Relaxed structures from a DFT study of SiHCl2 adsorbed on Si-terminated tetragonal MoSi2(112)

They can include metastable forms and reference structures, such as a clean host or a free molecule. Learned potentials proposed many of the starting structures, and made any amorphous part.

A slab (Cl2HMo24Si61), relaxed in rev-vdW-DF2 with the first 48 atoms held:
88
Lattice="12.8556 0 0 -3.222 9.6417 0 0 0 25" pbc="T T F"
Si 3.178 3.18 6
Si 9.606 3.18 6
Si -0.039 6.394 6
Si 6.389 6.394 6
Si 3.172 9.608 6
Si 9.6 9.608 6
Si 5.609 2.397 6.673
Si 12.036 2.397 6.673
Si 2.392 5.611 6.673
Si 8.82 5.611 6.673
Si -0.825 8.825 6.673
Si 5.603 8.825 6.673
Mo 1.581 1.583 7.321
Mo 8.009 1.583 7.321
Mo 4.793 4.797 7.321
Mo 11.22 4.797 7.321
Mo 1.576 8.011 7.321
Mo 8.004 8.011 7.321
Si 3.982 0.769 7.968
Si 10.41 0.769 7.968
Si 0.765 3.983 7.968
Si 7.193 3.983 7.968
Si 3.977 7.197 7.968
Si 10.404 7.197 7.968
Si 3.196 3.199 8.641
Si 9.624 3.199 8.641
Si -0.02 6.413 8.641
Si 6.407 6.413 8.641
Si 3.191 9.627 8.641
Si 9.619 9.627 8.641
Mo 5.597 2.385 9.289
Mo 12.024 2.385 9.289
Mo 2.38 5.599 9.289
Mo 8.808 5.599 9.289
Mo -0.836 8.813 9.289
Mo 5.591 8.813 9.289
Si 1.57 1.571 9.937
Si 7.997 1.571 9.937
Si 4.781 4.785 9.937
Si 11.209 4.785 9.937
Si 1.564 7.999 9.937
Si 7.992 7.999 9.937
Si 4 0.787 10.609
Si 10.428 0.787 10.609
Si 0.784 4.001 10.609
Si 7.212 4.001 10.609
Si 3.995 7.215 10.609
Si 10.423 7.215 10.609
Mo 3.19 3.19 11.262
Mo 9.613 3.196 11.261
Mo -0.029 6.403 11.263
Mo 6.401 6.406 11.266
Mo 3.184 9.617 11.264
Mo 9.621 9.614 11.256
Si 5.609 2.403 11.846
Si 12.041 2.402 11.844
Si 2.388 5.617 11.847
Si 8.816 5.619 11.847
Si -0.829 8.832 11.847
Si 5.607 8.828 11.855
Si 1.59 1.569 12.732
Si 8.027 1.564 12.74
Si 4.803 4.782 12.727
Si 11.228 4.78 12.723
Si 1.584 7.998 12.731
Si 8.005 8.012 12.749
Mo 10.451 0.8 13.135
Mo 4.026 0.806 13.169
Mo 0.805 4.019 13.174
Mo 7.234 4.024 13.176
Mo -2.415 7.231 13.169
Mo 4.01 7.229 13.164
Si 3.217 3.145 13.86
Si 9.644 3.127 13.869
Si -0.002 6.359 13.862
Si 6.407 6.379 13.858
Si 3.229 9.564 13.862
Si 9.631 9.576 13.864
Si -0.659 2.307 14.307
Si 5.829 2.294 14.314
Si 2.619 5.512 14.316
Si 9.038 5.502 14.314
Si -0.614 8.726 14.317
Si 5.814 8.724 14.425
Si 5.862 8.913 16.759
Cl 8.35 1.142 17.288
Cl 7.847 8.79 17.362
H 5.106 7.908 17.561

A slab (Cl2HMo24Si61), relaxed in rev-vdW-DF2 with the first 48 atoms held:
88
Lattice="12.8556 0 0 -3.222 9.6417 0 0 0 25" pbc="T T F"
Si 3.178 3.18 6
Si 9.606 3.18 6
Si -0.039 6.394 6
Si 6.389 6.394 6
Si 3.172 9.608 6
Si 9.6 9.608 6
Si 5.609 2.397 6.673
Si 12.036 2.397 6.673
Si 2.392 5.611 6.673
Si 8.82 5.611 6.673
Si -0.825 8.825 6.673
Si 5.603 8.825 6.673
Mo 1.581 1.583 7.321
Mo 8.009 1.583 7.321
Mo 4.793 4.797 7.321
Mo 11.22 4.797 7.321
Mo 1.576 8.011 7.321
Mo 8.004 8.011 7.321
Si 3.982 0.769 7.968
Si 10.41 0.769 7.968
Si 0.765 3.983 7.968
Si 7.193 3.983 7.968
Si 3.977 7.197 7.968
Si 10.404 7.197 7.968
Si 3.196 3.199 8.641
Si 9.624 3.199 8.641
Si -0.02 6.413 8.641
Si 6.407 6.413 8.641
Si 3.191 9.627 8.641
Si 9.619 9.627 8.641
Mo 5.597 2.385 9.289
Mo 12.024 2.385 9.289
Mo 2.38 5.599 9.289
Mo 8.808 5.599 9.289
Mo -0.836 8.813 9.289
Mo 5.591 8.813 9.289
Si 1.57 1.571 9.937
Si 7.997 1.571 9.937
Si 4.781 4.785 9.937
Si 11.209 4.785 9.937
Si 1.564 7.999 9.937
Si 7.992 7.999 9.937
Si 4 0.787 10.609
Si 10.428 0.787 10.609
Si 0.784 4.001 10.609
Si 7.212 4.001 10.609
Si 3.995 7.215 10.609
Si 10.423 7.215 10.609
Mo 3.19 3.189 11.265
Mo 9.627 3.187 11.256
Mo -0.026 6.404 11.262
Mo 6.397 6.41 11.261
Mo 3.185 9.62 11.266
Mo 9.61 9.617 11.263
Si 12.032 2.404 11.847
Si 2.393 5.617 11.846
Si 8.825 5.616 11.844
Si -0.829 8.831 11.847
Si 5.599 8.833 11.847
Si 5.613 2.4 11.855
Si 1.59 1.57 12.731
Si 8.01 1.584 12.749
Si 4.811 4.778 12.74
Si 11.229 4.783 12.732
Si 1.587 7.996 12.727
Si 8.011 7.994 12.723
Mo 7.235 4.014 13.135
Mo 4.016 0.801 13.164
Mo 10.446 0.804 13.169
Mo 0.81 4.02 13.169
Mo -2.411 7.233 13.174
Mo 4.018 7.238 13.176
Si 3.235 3.136 13.862
Si 9.637 3.148 13.864
Si 6.428 6.34 13.869
Si 0.001 6.358 13.86
Si 3.191 9.593 13.858
Si 9.637 9.572 13.862
Si -0.608 2.298 14.317
Si 2.612 5.508 14.314
Si 8.98 5.521 14.307
Si -0.597 8.725 14.316
Si 5.821 8.716 14.314
Si 5.819 2.296 14.425
Si 5.876 2.479 16.759
Cl 5.164 4.358 17.293
Cl 7.86 2.331 17.357
H 5.109 1.482 17.56

A slab (Cl2HMo24Si61), relaxed in rev-vdW-DF2 with the first 48 atoms held:
88
Lattice="12.8556 0 0 -3.222 9.6417 0 0 0 25" pbc="T T F"
Si 3.178 3.18 6
Si 9.606 3.18 6
Si -0.039 6.394 6
Si 6.389 6.394 6
Si 3.172 9.608 6
Si 9.6 9.608 6
Si 5.609 2.397 6.673
Si 12.036 2.397 6.673
Si 2.392 5.611 6.673
Si 8.82 5.611 6.673
Si -0.825 8.825 6.673
Si 5.603 8.825 6.673
Mo 1.581 1.583 7.321
Mo 8.009 1.583 7.321
Mo 4.793 4.797 7.321
Mo 11.22 4.797 7.321
Mo 1.576 8.011 7.321
Mo 8.004 8.011 7.321
Si 3.982 0.769 7.968
Si 10.41 0.769 7.968
Si 0.765 3.983 7.968
Si 7.193 3.983 7.968
Si 3.977 7.197 7.968
Si 10.404 7.197 7.968
Si 3.196 3.199 8.641
Si 9.624 3.199 8.641
Si -0.02 6.413 8.641
Si 6.407 6.413 8.641
Si 3.191 9.627 8.641
Si 9.619 9.627 8.641
Mo 5.597 2.385 9.289
Mo 12.024 2.385 9.289
Mo 2.38 5.599 9.289
Mo 8.808 5.599 9.289
Mo -0.836 8.813 9.289
Mo 5.591 8.813 9.289
Si 1.57 1.571 9.937
Si 7.997 1.571 9.937
Si 4.781 4.785 9.937
Si 11.209 4.785 9.937
Si 1.564 7.999 9.937
Si 7.992 7.999 9.937
Si 4 0.787 10.609
Si 10.428 0.787 10.609
Si 0.784 4.001 10.609
Si 7.212 4.001 10.609
Si 3.995 7.215 10.609
Si 10.423 7.215 10.609
Mo -0.034 6.412 11.249
Mo 3.197 3.173 11.313
Mo 9.612 3.182 11.259
Mo 6.399 6.399 11.268
Mo 3.183 9.62 11.289
Mo 9.611 9.62 11.273
Si 8.819 5.622 11.844
Si 5.584 2.428 11.858
Si 12.036 2.397 11.856
Si 2.412 5.604 11.855
Si -0.842 8.835 11.851
Si 5.604 8.817 11.861
Si 8.079 1.562 12.633
Si 1.586 1.591 12.733
Si 11.206 4.773 12.706
Si 1.552 8.001 12.676
Si 8.021 7.999 12.728
Si 4.826 4.793 12.766
Mo 4.023 0.765 13.233
Mo 10.459 0.81 13.179
Mo 0.779 4.043 13.15
Mo 7.266 4.026 13.166
Mo -2.411 7.233 13.17
Mo 4.018 7.23 13.168
Si -0.065 6.377 13.812
Si 9.655 3.152 13.863
Si 3.128 3.404 13.883
Si 6.443 6.349 13.871
Si 3.175 9.471 13.904
Si -3.183 9.603 13.871
Si 6.154 2.124 14.274
Si 9.053 5.519 14.318
Si 5.88 8.683 14.343
Si -0.668 2.371 14.357
Si 2.281 5.86 14.361
Si -0.64 8.703 14.466
Si 3.512 1.701 15.449
H 2.331 1.71 16.36
Cl -0.627 8.421 16.577
Cl 5.11 2.145 16.817

A slab (Cl2HMo24Si61), relaxed in rev-vdW-DF2 with the first 48 atoms held:
88
Lattice="12.8556 0 0 -3.222 9.6417 0 0 0 25" pbc="T T F"
Si 3.178 3.18 6
Si 9.606 3.18 6
Si -0.039 6.394 6
Si 6.389 6.394 6
Si 3.172 9.608 6
Si 9.6 9.608 6
Si 5.609 2.397 6.673
Si 12.036 2.397 6.673
Si 2.392 5.611 6.673
Si 8.82 5.611 6.673
Si -0.825 8.825 6.673
Si 5.603 8.825 6.673
Mo 1.581 1.583 7.321
Mo 8.009 1.583 7.321
Mo 4.793 4.797 7.321
Mo 11.22 4.797 7.321
Mo 1.576 8.011 7.321
Mo 8.004 8.011 7.321
Si 3.982 0.769 7.968
Si 10.41 0.769 7.968
Si 0.765 3.983 7.968
Si 7.193 3.983 7.968
Si 3.977 7.197 7.968
Si 10.404 7.197 7.968
Si 3.196 3.199 8.641
Si 9.624 3.199 8.641
Si -0.02 6.413 8.641
Si 6.407 6.413 8.641
Si 3.191 9.627 8.641
Si 9.619 9.627 8.641
Mo 5.597 2.385 9.289
Mo 12.024 2.385 9.289
Mo 2.38 5.599 9.289
Mo 8.808 5.599 9.289
Mo -0.836 8.813 9.289
Mo 5.591 8.813 9.289
Si 1.57 1.571 9.937
Si 7.997 1.571 9.937
Si 4.781 4.785 9.937
Si 11.209 4.785 9.937
Si 1.564 7.999 9.937
Si 7.992 7.999 9.937
Si 4 0.787 10.609
Si 10.428 0.787 10.609
Si 0.784 4.001 10.609
Si 7.212 4.001 10.609
Si 3.995 7.215 10.609
Si 10.423 7.215 10.609
Mo 3.187 3.189 11.264
Mo 9.618 3.19 11.262
Mo -0.019 6.401 11.257
Mo 6.402 6.405 11.268
Mo 3.185 9.618 11.262
Mo 9.608 9.623 11.26
Si 5.604 2.404 11.847
Si 12.032 2.405 11.846
Si 2.388 5.617 11.848
Si -0.821 8.831 11.843
Si 5.604 8.83 11.847
Si 8.826 5.612 11.858
Si 1.589 1.567 12.726
Si 8.021 1.569 12.724
Si 4.802 4.784 12.733
Si 1.585 7.997 12.729
Si 8.023 7.995 12.733
Si 11.218 4.797 12.75
Mo -2.411 7.229 13.141
Mo 4.022 0.806 13.174
Mo 10.451 0.809 13.175
Mo 0.801 4.018 13.168
Mo 7.229 4.015 13.16
Mo 4.02 7.233 13.169
Si 3.215 3.145 13.863
Si 9.619 3.161 13.855
Si 6.448 6.349 13.869
Si -0.009 6.358 13.864
Si 3.211 9.571 13.861
Si 9.64 9.559 13.864
Si -0.609 2.295 14.315
Si 5.845 2.296 14.313
Si 2.6 5.513 14.317
Si -0.652 8.727 14.305
Si 5.816 8.726 14.315
Si 9.034 5.506 14.436
Si 9.182 5.41 16.778
Cl -1.656 5.518 17.275
Cl 8.448 3.604 17.492
H 8.493 6.493 17.536

A slab (Cl2HMo24Si61), relaxed in rev-vdW-DF2 with the first 48 atoms held:
88
Lattice="12.8556 0 0 -3.222 9.6417 0 0 0 25" pbc="T T F"
Si 3.178 3.18 6
Si 9.606 3.18 6
Si -0.039 6.394 6
Si 6.389 6.394 6
Si 3.172 9.608 6
Si 9.6 9.608 6
Si 5.609 2.397 6.673
Si 12.036 2.397 6.673
Si 2.392 5.611 6.673
Si 8.82 5.611 6.673
Si -0.825 8.825 6.673
Si 5.603 8.825 6.673
Mo 1.581 1.583 7.321
Mo 8.009 1.583 7.321
Mo 4.793 4.797 7.321
Mo 11.22 4.797 7.321
Mo 1.576 8.011 7.321
Mo 8.004 8.011 7.321
Si 3.982 0.769 7.968
Si 10.41 0.769 7.968
Si 0.765 3.983 7.968
Si 7.193 3.983 7.968
Si 3.977 7.197 7.968
Si 10.404 7.197 7.968
Si 3.196 3.199 8.641
Si 9.624 3.199 8.641
Si -0.02 6.413 8.641
Si 6.407 6.413 8.641
Si 3.191 9.627 8.641
Si 9.619 9.627 8.641
Mo 5.597 2.385 9.289
Mo 12.024 2.385 9.289
Mo 2.38 5.599 9.289
Mo 8.808 5.599 9.289
Mo -0.836 8.813 9.289
Mo 5.591 8.813 9.289
Si 1.57 1.571 9.937
Si 7.997 1.571 9.937
Si 4.781 4.785 9.937
Si 11.209 4.785 9.937
Si 1.564 7.999 9.937
Si 7.992 7.999 9.937
Si 4 0.787 10.609
Si 10.428 0.787 10.609
Si 0.784 4.001 10.609
Si 7.212 4.001 10.609
Si 3.995 7.215 10.609
Si 10.423 7.215 10.609
Mo 3.192 3.192 11.265
Mo 9.615 3.189 11.264
Mo -0.027 6.403 11.262
Mo 6.409 6.401 11.256
Mo 3.18 9.622 11.261
Mo 9.613 9.618 11.262
Si 5.604 2.405 11.847
Si 12.032 2.403 11.847
Si 8.815 5.62 11.847
Si -0.824 8.831 11.845
Si 5.608 8.83 11.844
Si 2.396 5.614 11.859
Si 1.593 1.568 12.725
Si 8.017 1.565 12.723
Si 4.795 4.798 12.741
Si 11.231 4.783 12.727
Si 1.594 7.99 12.739
Si 8.013 7.997 12.734
Mo 4.019 7.227 13.143
Mo 4.024 0.81 13.175
Mo 10.45 0.806 13.174
Mo 0.8 4.016 13.159
Mo 7.23 4.018 13.17
Mo -2.406 7.234 13.168
Si 9.643 3.14 13.864
Si 3.193 3.159 13.859
Si 0.018 6.345 13.862
Si 6.425 6.361 13.859
Si 3.211 9.555 13.867
Si 9.641 9.569 13.862
Si -0.579 2.292 14.313
Si 5.83 2.284 14.313
Si 9.048 5.501 14.314
Si -0.592 8.712 14.31
Si 5.771 8.733 14.307
Si 2.612 5.495 14.433
Si 2.58 5.578 16.776
H 3.92 5.793 17.393
Cl 1.391 7.177 17.373
Cl 1.816 3.832 17.594
